Relaxed surfaces of MgCdS2 (I-42d)

Miller indices refer to the conventional cell with roughly a = 9.9 Å, c = 8.2 Å. A slab's termination, or an adsorbate's site, needn't be the most stable one. Unless it was free, the lattice is the bulk crystal's, which may come from another functional.

A (110) slab (8 Cd, 8 Mg and 16 S atoms), relaxed in r2SCAN:
32
Lattice="8.1048 0 0 -3.9063 7.1013 0 0 0 25.9148" pbc="T T F"
S 0.241 3.384 7.142
S 2.557 6.952 7.241
Cd 2.261 2.255 7.805
Mg 4.452 5.756 7.903
S 4.475 3.359 8.147
Mg 6.631 2.048 8.202
Cd 0.693 5.609 8.16
S -1.585 6.914 8.285
S 6.801 1.92 10.713
Cd 4.621 3.237 10.746
Mg -1.36 6.803 10.738
S 0.76 5.587 10.811
S 4.779 5.611 11.564
S 2.722 1.923 11.723
Mg 2.625 6.829 11.729
Cd 0.523 3.286 11.75
Mg 2.619 2.041 14.186
Cd 4.726 5.593 14.164
S 2.473 6.862 14.191
S 0.514 3.341 14.351
S -1.477 6.91 15.104
Cd 6.614 2.058 15.169
S 4.41 3.333 15.202
Mg 0.61 5.638 15.177
S 0.816 5.494 17.629
Mg 4.604 3.246 17.712
S 6.792 1.989 17.768
Cd -1.424 6.861 17.755
Mg 0.799 3.125 18.012
Cd 2.985 6.619 18.109
S 2.759 2.04 18.673
S 4.949 5.393 18.773

A (332) slab (24 Cd, 24 Mg and 48 S atoms), relaxed in r2SCAN with the first 32 atoms held:
96
Lattice="13.9533 0 0 0 14.2055 0 0 0 24.8409" pbc="T T F"
S 1.259 0.029 11.242
S 9.206 7.131 11.242
Cd 5.75 0.046 11.377
Mg 12.744 0.054 11.392
S 2.135 7.088 11.375
Cd 4.715 7.148 11.377
Mg 11.674 7.157 11.392
S 8.33 14.19 11.375
Mg 1.209 4.835 11.473
S 5.623 4.815 11.542
Cd 8.204 4.844 11.489
Cd 2.261 11.947 11.489
S 4.842 11.917 11.542
Mg 9.256 11.938 11.473
S 12.694 4.951 11.574
S 11.724 12.054 11.574
S 2.229 3.538 13.267
S 8.236 10.641 13.267
S 9.112 3.495 13.4
Mg 4.698 3.564 13.418
Cd 11.692 3.555 13.403
S 1.353 10.597 13.4
Mg 5.767 10.667 13.418
Cd 12.726 10.658 13.403
Mg 8.186 1.242 13.499
Cd 1.227 1.251 13.515
Mg 2.279 8.345 13.499
Cd 9.238 8.354 13.515
S 12.6 1.222 13.568
S 5.718 1.358 13.599
S 11.818 8.324 13.568
S 4.747 8.461 13.599
S 9.163 0.189 7.135
S 1.301 7.292 7.135
S 1.979 0.222 7.288
S 8.486 7.325 7.288
S 4.833 4.724 7.377
S 11.747 4.879 7.37
S 5.632 11.827 7.377
S 12.671 11.982 7.37
Cd 6.148 6.721 7.676
Mg 12.987 6.853 7.699
Cd 4.317 13.824 7.676
Mg 11.431 13.956 7.699
Cd 2.509 5.317 7.871
Cd 7.956 12.42 7.871
Mg 9.497 5.301 7.961
Mg 0.968 12.404 7.961
S 8.228 3.661 9.2
S 2.237 10.764 9.2
Mg 5.73 3.62 9.346
Cd 12.728 3.653 9.299
Mg 4.735 10.723 9.346
Cd 11.69 10.756 9.299
Cd 9.206 1.344 9.404
Mg 2.256 1.378 9.417
S 1.364 3.637 9.35
Cd 1.259 8.447 9.404
Mg 8.209 8.481 9.417
S 9.101 10.74 9.35
S 11.831 1.301 9.528
S 4.754 1.388 9.515
S 12.587 8.403 9.528
S 5.711 8.491 9.515
S 1.269 7.06 15.285
S 9.196 14.162 15.285
S 8.34 7.042 15.447
S 2.125 14.144 15.447
Mg 12.734 7.013 15.461
Cd 5.704 7.061 15.509
Mg 11.684 14.116 15.461
Cd 4.761 14.163 15.509
S 4.843 4.707 15.576
Cd 2.238 4.753 15.579
Mg 9.232 4.765 15.558
S 5.622 11.81 15.576
Mg 1.233 11.867 15.558
Cd 8.227 11.855 15.579
S 11.725 4.796 15.655
S 12.693 11.899 15.655
Mg 5.982 3.106 16.966
Cd 12.994 3.079 16.98
Mg 4.483 10.209 16.966
Cd 11.424 10.181 16.98
Mg 2.568 1.546 17.218
Cd 9.572 1.658 17.195
Mg 7.897 8.649 17.218
Cd 0.893 8.761 17.195
S 8.238 3.645 17.461
S 2.227 10.747 17.461
S 11.89 1.004 17.643
S 1.366 3.546 17.576
S 12.528 8.107 17.643
S 9.099 10.649 17.576
S 4.854 1.186 17.723
S 5.611 8.288 17.723

A (101) slab (16 Cd, 16 Mg and 32 S atoms), relaxed in r2SCAN:
64
Lattice="9.8665 0 0 0 12.8609 0 0 0 27.0376" pbc="T T F"
S 7.218 2.421 8.328
S 2.708 8.813 8.337
Cd 7.766 4.768 8.447
Cd 2.194 11.165 8.401
Cd 4.818 2.272 8.635
Mg 5.032 8.602 8.723
S 0.404 12.775 8.754
S 5.744 6.322 8.936
S 9.539 6.351 8.883
S 4.179 12.707 9.001
S 2.635 3.375 9.143
S 7.06 9.817 9.18
Mg 2.179 1.08 9.965
Mg 7.727 7.564 9.973
Mg 0.937 4.87 10.298
Cd 8.968 11.328 10.282
Cd 4.283 4.988 10.475
Mg 5.613 11.393 10.462
Mg 2.299 8.55 10.727
Mg 7.495 2.137 10.753
S 2.452 6.298 11.614
S 7.283 12.742 11.612
S 9.365 3.433 11.709
S 0.482 9.813 11.802
S 4.235 9.811 11.76
S 5.615 3.348 11.886
S 2.467 0.76 12.365
S 7.506 7.203 12.375
Cd 7.506 4.766 12.923
Cd 2.374 11.182 12.921
Mg 4.177 2.164 13.475
Cd 5.636 8.604 13.466
Cd 0.702 2.197 13.571
Mg 9.11 8.637 13.562
Cd 2.573 6.035 14.115
Cd 7.308 12.48 14.117
S 2.572 3.599 14.663
S 7.4 10.042 14.672
S 5.415 0.988 15.236
S 0.682 7.454 15.152
S 9.168 0.991 15.277
S 4.432 7.369 15.328
S 7.385 4.503 15.424
S 2.349 10.921 15.426
Mg 7.232 2.252 16.311
Mg 2.562 8.665 16.285
Cd 9.216 5.814 16.562
Mg 0.679 12.27 16.575
Mg 5.871 5.931 16.739
Cd 4.035 12.334 16.756
Mg 2.794 3.238 17.064
Mg 7.112 9.722 17.073
S 2.127 0.985 17.857
S 7.568 7.427 17.895
S 9.112 10.956 18.037
S 0.811 4.479 18.102
S 4.606 4.451 18.155
Mg 0.099 2.2 18.315
S 5.337 10.888 18.283
Cd 9.751 8.53 18.403
Cd 2.833 6.034 18.59
Cd 7.128 12.498 18.636
S 7.641 1.989 18.7
S 2.284 8.381 18.71

A (111) slab (16 Cd, 16 Mg and 32 S atoms), relaxed in r2SCAN with the first 24 atoms held:
64
Lattice="12.8609 0 0 5.2916 11.7218 0 0 0 24.4374" pbc="T T F"
Mg 6.327 2.646 10.512
Cd 15.423 8.499 10.525
S 5.1 4.792 10.589
S 14.007 10.656 10.583
S 2.352 0.02 11.185
Mg 1.058 2.122 11.329
S 11.464 5.792 11.324
Cd 10.115 7.992 11.315
Mg 10.123 3.824 11.844
S 11.573 1.822 11.92
S 7.722 7.528 11.915
Cd 6.338 9.706 11.857
S 6.093 1.281 12.517
Cd 3.693 5.076 12.647
S 15.103 7.211 12.656
Mg 12.769 10.958 12.661
Cd 3.701 0.929 13.189
S 2.285 3.087 13.247
Mg 12.758 6.799 13.175
S 11.53 8.944 13.252
S 8.782 4.172 13.849
Cd 11.254 0.423 13.979
Mg 7.488 6.275 13.992
S 5.034 9.944 13.988
S 11.37 4.816 7.156
S 7.568 10.887 7.297
Cd 8.317 8.618 7.74
S 11.348 0.583 7.808
Mg 12.299 2.731 7.778
S 7.387 6.404 7.834
Cd 9.212 4.821 8.27
Mg 5.455 10.724 8.341
S 14.212 7.627 8.453
S 5.243 1.607 8.595
Cd 3.645 3.376 9.016
Mg 12.739 9.376 8.989
Cd 12.755 5.752 9.088
Mg 9.076 11.501 9.134
S 10.364 9.34 9.197
S 14.088 3.435 9.278
S 4.974 8.892 9.839
Cd 10.113 0.944 9.942
S 8.68 3.097 10.009
Mg 6.329 6.8 9.979
Mg 3.703 7.972 14.529
Cd 7.481 2.134 14.554
S 5.127 5.927 14.607
S 14.142 11.648 14.552
S 12.607 5.443 15.198
S 8.723 11.369 15.348
Mg 13.831 3.248 15.371
Cd 10.112 9.081 15.418
Cd 10.197 5.516 15.493
Mg 6.342 11.298 15.506
S 12.493 1.368 15.986
S 8.555 7.243 15.973
Cd 4.602 4.065 16.206
Mg 13.663 9.958 16.193
S 15.432 8.432 16.621
Mg 5.319 0.304 16.744
S 6.338 2.428 16.749
Cd 14.558 6.203 16.768
S 2.401 3.93 17.264
S 11.589 9.952 17.297
